Relaxed structures from a DFT study of an O vacancy in amorphous In-Ga-Zn oxide (In:Ga:Zn = 10:1:1)

They can include metastable forms and reference structures, such as a clean host or a free molecule. Learned potentials proposed many of the starting structures, and made any amorphous part.

A periodic cell (Ga6In60O104Zn6), relaxed in HSE06:
176
Lattice="13.3122 0 0 0 13.3122 0 0 0 13.3122" pbc="T T T"
In 12.055 8.822 0.221
In 2.223 2.831 0.387
Zn 7.127 5.999 0.49
O 2.895 0.786 0.604
O 9.993 8.173 0.72
In 10.003 3.653 0.783
O 9.104 5.57 0.801
In 7.543 12.588 0.772
O 6.432 4.107 0.872
O 1.198 11.716 0.905
O 3.645 4.204 1.036
In 8.012 8.852 0.984
O 5.814 9.223 1.03
O 6.25 0.939 1.056
O 11.002 1.709 1.087
Zn 12.947 1.961 1.221
In 2.65 6.127 1.21
O 3.334 8.087 1.243
Zn 5.078 11.009 1.233
In 12.381 12.196 1.25
Ga 7.315 2.497 1.334
In 1.97 9.744 1.401
O 11.822 4.658 1.547
O 8.176 10.761 1.582
O 12.432 7.424 1.776
O 11.98 10.291 1.802
In 10.637 6.513 1.939
O 0.189 0.362 2.204
O 3.445 11.078 2.206
O 1.234 2.88 2.285
O 7.156 7.257 2.254
O 8.861 2.902 2.437
In 5.082 7.935 2.538
In 2.239 12.914 2.498
In 5.301 4.324 2.709
O 8.171 13.298 2.703
In 9.959 1.152 2.962
O 1.491 5.93 2.962
O 4.217 6.128 3.007
O 6.371 2.528 3.068
O 5.907 11.772 3.112
O 11.098 12.672 3.083
In 13.126 4.147 3.219
O 1.392 9.121 3.377
In 5.888 0.559 3.514
In 0.102 7.535 3.529
O 3.785 0.608 3.566
In 8.027 11.347 3.556
O 9.669 6.302 3.734
Ga 7.844 6.419 3.741
In 11.387 10.505 3.775
O 11.815 2.411 3.926
In 2.49 2.353 4.128
O 3.897 3.819 4.147
O 6.875 4.932 4.142
Ga 2.834 5.352 4.21
O 9.449 9.851 4.162
In 4.311 10.895 4.21
In 12.709 0.373 4.253
O 4.866 8.916 4.34
O 12.459 5.817 4.434
O 1.386 0.698 4.569
O 2.375 11.555 4.587
In 7.735 2.972 4.693
O 1.304 4.035 4.804
O 12.284 8.863 4.839
O 9.309 1.344 4.981
O 12.794 11.598 4.953
In 1.04 10.063 5.241
O 7.493 7.344 5.293
O 6.484 1.241 5.459
In 10.618 5.581 5.452
O 7.662 11.633 5.52
O 9.402 3.925 5.809
O 2.852 6.22 5.834
In 8.842 8.772 5.804
In 2.823 13.132 5.87
In 11.021 2.415 5.966
In 4.318 7.886 6.104
O 3.252 1.803 6.233
In 0.483 5.35 6.183
O 4.662 11.718 6.185
O 12.21 0.72 6.293
In 8.732 13.25 6.433
In 6.416 5.816 6.485
O 2.663 9.235 6.509
O 6.83 3.651 6.643
O 10.204 7.312 6.618
O 11.921 4.334 6.696
In 5.226 2.307 6.823
O 0.372 7.307 6.828
In 12.005 8.479 6.963
O 10.28 11.871 7.034
In 12.364 12.016 7.041
O 0.134 10.111 7.204
In 6.521 10.877 7.153
O 8.172 9.581 7.543
Zn 2.237 2.778 7.624
O 5.154 9.224 7.639
O 9.762 1.651 7.665
Zn 3.137 5.343 7.654
O 2.198 12.379 7.737
In 3.603 10.797 7.832
In 8.611 3.465 7.877
O 1.23 4.429 7.876
O 4.069 3.72 8.013
O 7.542 12.561 8.024
O 7.96 5.577 8.065
In 1.538 8.416 8.174
In 9.75 6.466 8.648
O 11.175 9.393 8.649
In 9.588 10.723 8.629
O 5.37 1.438 8.734
In 12.433 4.51 8.849
O 2.903 6.831 8.835
O 11.809 6.591 8.863
O 12.651 12.785 9.029
O 10.236 4.353 9.126
Ga 6.232 13.223 9.141
In 11.126 1.046 9.186
O 5.188 11.674 9.164
O 2.274 1.844 9.314
O 12.618 2.493 9.389
O 2.911 9.633 9.418
In 1.44 13.178 9.49
In 4.497 8.099 9.562
O 6.373 7.211 9.662
O 7.824 3.208 9.844
In 4.193 2.735 10
In 6.909 5.224 9.981
O 10.234 12.401 10.039
O 0.642 8.075 10.133
O 9.501 7.7 10.31
In 11.795 8.155 10.328
O 8.275 10.542 10.305
O 5.046 4.644 10.574
O 0.321 4.804 10.64
In 7.557 8.621 10.636
O 7.169 0.092 10.728
O 10.049 1.857 10.81
In 0.891 2.682 10.84
Ga 9.617 3.738 10.809
In 1.76 6.307 10.84
O 1.007 11.392 10.9
In 12.179 11.677 10.932
Ga 8.585 12.234 10.94
O 5.572 9.303 11.108
In 4.762 11.212 11.221
O 0.835 0.659 11.334
Zn 7.367 1.994 11.342
O 8.48 5.189 11.349
O 3.231 7.665 11.359
In 1.783 9.456 11.363
O 3.654 12.979 11.371
O 11.7 9.794 11.631
O 2.868 3.255 11.7
O 5.449 2.283 11.826
O 10.84 4.149 12.212
O 11.724 6.935 12.19
In 9.611 6.692 12.281
In 1.896 12.622 12.492
In 10.305 0.918 12.604
In 4.869 4.329 12.607
O 7.724 7.753 12.561
O 3.367 10.283 12.555
In 12.728 5.03 12.729
O 9.001 12.61 12.676
O 11.866 12.813 12.67
In 4.622 8.313 12.785
In 4.781 0.641 12.892
O 1.391 5.805 12.92
O 0.243 2.988 12.964
O 5.76 11.992 13.017
O 8.464 2.265 13.075
O 0.805 9.017 13.171
O 5.239 6.346 13.266

A periodic cell (Ga6In60O104Zn6), relaxed in r2SCAN:
176
Lattice="13.3122 0 0 0 13.3122 0 0 0 13.3122" pbc="T T T"
In 12.008 8.911 0.123
In 2.237 2.791 0.398
Zn 7.16 6.003 0.468
O 2.909 0.726 0.612
O 10.065 8.229 0.733
In 7.522 12.581 0.796
In 10.032 3.731 0.853
O 6.474 4.138 0.896
O 9.169 5.654 0.915
O 1.167 11.673 0.913
In 8.04 8.866 0.994
O 5.842 9.253 0.991
O 6.244 0.959 1.067
O 11.01 1.778 1.109
O 3.682 4.159 1.058
Zn 12.963 1.948 1.219
In 2.709 6.126 1.161
O 3.355 8.119 1.196
Zn 5.018 11.007 1.164
In 12.366 12.146 1.246
Ga 7.325 2.513 1.353
In 1.944 9.723 1.431
O 11.901 4.745 1.529
O 8.265 10.779 1.577
O 12.03 10.2 1.834
In 10.799 6.649 2.015
O 0.148 0.345 2.182
O 7.153 7.273 2.247
O 3.436 11.068 2.194
O 1.262 2.832 2.285
O 8.859 2.922 2.489
In 5.086 7.96 2.505
In 2.211 12.906 2.516
In 5.295 4.341 2.717
O 8.141 13.31 2.747
O 1.424 5.893 2.833
In 9.973 1.148 2.953
O 4.197 6.155 2.993
O 11.053 12.623 3.035
O 6.364 2.544 3.098
O 5.917 11.739 3.059
In 13.167 4.157 3.213
In 13.15 7.553 3.25
O 1.319 9.002 3.339
In 5.917 0.539 3.497
O 3.817 0.566 3.602
In 8.001 11.314 3.563
Ga 7.882 6.443 3.707
O 9.688 6.296 3.753
In 11.316 10.514 3.791
O 11.813 2.404 3.904
In 2.527 2.358 4.138
Ga 2.762 5.371 4.143
O 9.389 9.771 4.131
In 12.703 0.371 4.235
O 3.91 3.868 4.184
O 6.906 4.953 4.195
In 4.304 10.93 4.19
O 4.85 8.933 4.317
O 1.401 0.675 4.489
O 12.509 5.817 4.479
O 2.32 11.506 4.547
In 7.799 2.927 4.67
O 1.315 4.021 4.792
O 12.238 8.88 4.832
O 12.768 11.609 4.92
O 9.359 1.331 4.98
In 0.956 10.002 5.194
O 7.432 7.35 5.276
O 6.556 1.146 5.477
In 10.663 5.582 5.468
O 7.642 11.547 5.548
O 2.674 6.292 5.729
O 9.398 3.937 5.822
In 8.781 8.792 5.846
In 2.797 13.109 5.837
In 11.06 2.425 5.977
In 4.13 7.971 6.026
O 3.228 1.792 6.225
In 0.567 5.427 6.187
O 4.626 11.755 6.167
O 12.264 0.734 6.29
In 6.729 5.644 6.362
In 8.681 13.247 6.403
O 2.561 9.291 6.509
O 6.879 3.538 6.639
O 10.152 7.311 6.635
O 11.935 4.319 6.704
In 5.224 2.244 6.803
O 0.303 7.352 6.897
In 11.942 8.523 6.953
O 10.268 11.858 6.976
In 12.368 12.034 7.036
O 5.028 6.437 7.063
O 0.081 10.14 7.21
In 6.478 10.861 7.203
Zn 2.235 2.838 7.609
Zn 3.392 5.415 7.587
O 5.083 9.258 7.596
O 8.126 9.545 7.624
O 9.774 1.617 7.662
O 2.145 12.385 7.715
In 3.554 10.818 7.823
In 8.651 3.412 7.912
O 1.218 4.445 7.892
O 4.079 3.668 7.99
O 7.993 5.529 8.083
O 7.599 12.527 8.063
In 1.479 8.445 8.212
In 9.549 10.779 8.622
O 5.391 1.413 8.73
In 9.765 6.456 8.661
O 11.109 9.396 8.666
In 12.467 4.498 8.831
O 2.83 6.809 8.844
O 11.813 6.577 8.896
O 12.652 12.8 9.037
O 5.22 11.67 9.112
In 11.115 1.052 9.212
O 10.241 4.337 9.166
Ga 6.272 13.221 9.154
O 2.271 1.857 9.298
O 12.619 2.474 9.409
O 2.914 9.635 9.422
In 4.522 8.052 9.457
In 1.458 13.187 9.496
O 6.409 7.208 9.719
O 7.799 3.195 9.854
In 4.193 2.718 9.983
In 6.876 5.206 9.978
O 10.218 12.438 10.043
O 0.618 8.075 10.172
In 11.78 8.164 10.322
O 9.527 7.648 10.373
O 8.288 10.548 10.355
O 4.981 4.668 10.559
O 0.322 4.783 10.649
In 7.592 8.616 10.673
O 7.17 0.098 10.762
O 10.035 1.891 10.845
In 0.897 2.656 10.849
Ga 9.591 3.757 10.847
In 1.81 6.272 10.766
O 1.006 11.353 10.896
In 12.197 11.728 10.913
Ga 8.593 12.241 10.982
O 5.581 9.312 11.084
In 4.761 11.213 11.171
O 3.251 7.686 11.343
O 3.677 13.01 11.298
O 0.85 0.621 11.364
Zn 7.399 1.997 11.374
O 8.395 5.15 11.437
In 1.792 9.417 11.382
O 11.65 9.85 11.589
O 2.887 3.205 11.721
O 5.486 2.304 11.823
O 10.8 4.285 12.234
In 9.659 6.612 12.32
O 11.782 6.987 12.266
In 1.951 12.539 12.49
In 10.3 0.947 12.643
In 4.882 4.312 12.606
O 7.75 7.714 12.604
O 3.32 10.382 12.553
In 12.778 5.031 12.705
In 4.668 8.298 12.745
O 9.006 12.626 12.715
O 11.851 12.823 12.682
In 4.791 0.647 12.867
O 1.453 5.797 12.871
O 0.236 2.977 12.966
O 5.762 11.996 12.992
O 8.483 2.295 13.111
O 0.768 8.927 13.214
O 5.225 6.334 13.3

A periodic cell (Ga6In60O104Zn6), relaxed in HSE06:
176
Lattice="13.3122 0 0 0 13.3122 0 0 0 13.3122" pbc="T T T"
In 11.999 8.922 0.12
In 2.237 2.808 0.394
Zn 7.164 6.006 0.471
O 2.899 0.755 0.601
In 10.041 3.725 0.849
O 10.068 8.238 0.758
In 7.531 12.586 0.79
O 6.462 4.138 0.896
O 9.188 5.653 0.897
O 1.186 11.688 0.898
O 3.666 4.189 1.029
In 8.04 8.856 1.011
O 5.83 9.22 1.006
O 6.251 0.954 1.065
O 11.011 1.768 1.101
Zn 12.96 1.963 1.234
In 2.673 6.125 1.161
O 3.341 8.095 1.208
Zn 5.052 10.991 1.204
Ga 7.332 2.514 1.343
In 12.383 12.166 1.252
In 1.954 9.727 1.418
O 11.904 4.734 1.532
O 8.194 10.767 1.598
O 12.002 10.234 1.813
In 10.806 6.642 2.009
O 0.174 0.343 2.191
O 3.435 11.067 2.196
O 1.245 2.851 2.28
O 7.157 7.261 2.26
O 8.87 2.915 2.466
In 5.08 7.942 2.509
In 2.221 12.911 2.499
In 5.291 4.332 2.713
O 8.163 13.31 2.717
O 1.425 5.91 2.841
In 9.971 1.157 2.965
O 4.208 6.143 2.987
O 11.072 12.648 3.036
O 6.376 2.552 3.073
O 5.899 11.773 3.09
In 13.171 4.18 3.213
In 13.135 7.565 3.246
O 1.279 9.034 3.321
In 5.875 0.569 3.483
O 3.782 0.602 3.552
In 7.996 11.353 3.57
O 9.696 6.273 3.744
Ga 7.89 6.409 3.704
In 11.324 10.521 3.775
O 11.8 2.39 3.909
In 2.501 2.357 4.147
O 3.881 3.858 4.141
Ga 2.762 5.374 4.139
In 12.705 0.37 4.235
O 6.904 4.936 4.21
O 9.396 9.829 4.167
In 4.294 10.931 4.196
O 4.824 8.932 4.307
O 1.388 0.685 4.529
O 12.512 5.821 4.488
O 2.326 11.524 4.554
In 7.764 2.908 4.696
O 1.308 4.032 4.783
O 12.234 8.887 4.824
O 12.761 11.608 4.912
O 9.321 1.322 4.995
In 0.961 10.023 5.184
O 7.476 7.321 5.277
O 6.461 1.218 5.435
In 10.663 5.562 5.462
O 7.636 11.633 5.534
O 2.672 6.294 5.723
O 9.39 3.926 5.822
In 8.82 8.754 5.829
In 2.784 13.113 5.855
In 11.047 2.42 5.969
In 4.132 7.987 6.031
O 3.228 1.788 6.228
In 0.566 5.43 6.183
O 4.616 11.749 6.167
O 12.224 0.715 6.276
In 6.756 5.638 6.373
In 8.745 13.225 6.445
O 2.559 9.292 6.51
O 10.183 7.292 6.633
O 6.884 3.541 6.677
O 11.923 4.305 6.695
In 5.21 2.257 6.825
O 0.297 7.339 6.932
In 11.962 8.527 6.93
O 5.043 6.439 7.005
O 10.279 11.841 7.023
In 12.362 12.032 7.028
O 0.077 10.152 7.183
In 6.492 10.879 7.164
Zn 2.231 2.836 7.623
Zn 3.417 5.43 7.575
O 5.098 9.278 7.59
O 8.147 9.58 7.555
O 9.787 1.614 7.674
O 2.169 12.386 7.735
In 3.572 10.82 7.838
In 8.661 3.408 7.923
O 1.192 4.437 7.874
O 4.064 3.672 7.999
O 7.555 12.546 8.038
O 8.011 5.533 8.095
In 1.499 8.431 8.208
O 11.121 9.35 8.648
In 9.572 10.723 8.636
O 5.38 1.42 8.745
In 9.787 6.439 8.671
In 12.475 4.481 8.822
O 2.848 6.813 8.844
O 11.815 6.538 8.94
O 12.649 12.792 9.033
In 11.127 1.05 9.222
O 10.248 4.317 9.161
O 5.194 11.675 9.153
Ga 6.249 13.216 9.158
O 2.273 1.849 9.309
O 12.629 2.469 9.41
O 2.911 9.623 9.411
In 4.52 8.063 9.478
In 1.437 13.194 9.484
O 6.401 7.208 9.722
O 7.829 3.198 9.869
In 4.192 2.723 9.992
In 6.907 5.216 9.989
O 10.23 12.414 10.041
O 0.626 8.084 10.166
In 11.789 8.148 10.32
O 8.298 10.53 10.34
O 9.52 7.648 10.358
O 5.037 4.634 10.566
O 0.335 4.782 10.644
O 7.183 0.087 10.744
In 7.584 8.606 10.683
In 0.905 2.662 10.848
Ga 9.61 3.744 10.848
In 1.791 6.287 10.769
O 10.07 1.877 10.856
O 1.006 11.362 10.911
In 12.198 11.724 10.924
Ga 8.599 12.23 10.963
O 5.582 9.303 11.095
In 4.762 11.2 11.206
O 0.838 0.629 11.342
O 3.241 7.673 11.337
Zn 7.378 1.99 11.368
O 8.433 5.162 11.42
In 1.787 9.424 11.381
O 3.671 12.976 11.357
O 11.666 9.837 11.573
O 2.883 3.218 11.711
O 5.466 2.285 11.839
O 10.816 4.258 12.241
In 9.661 6.627 12.316
O 11.767 6.989 12.27
In 1.921 12.582 12.486
In 10.294 0.934 12.65
In 4.889 4.32 12.604
O 7.784 7.736 12.608
O 3.345 10.303 12.553
In 12.773 5.021 12.694
O 8.997 12.621 12.701
O 11.843 12.807 12.689
In 4.638 8.299 12.751
In 4.785 0.638 12.889
O 1.42 5.82 12.872
O 0.253 2.979 12.961
O 5.76 11.992 13.017
O 8.482 2.292 13.099
O 0.756 8.959 13.215
O 5.254 6.341 13.257
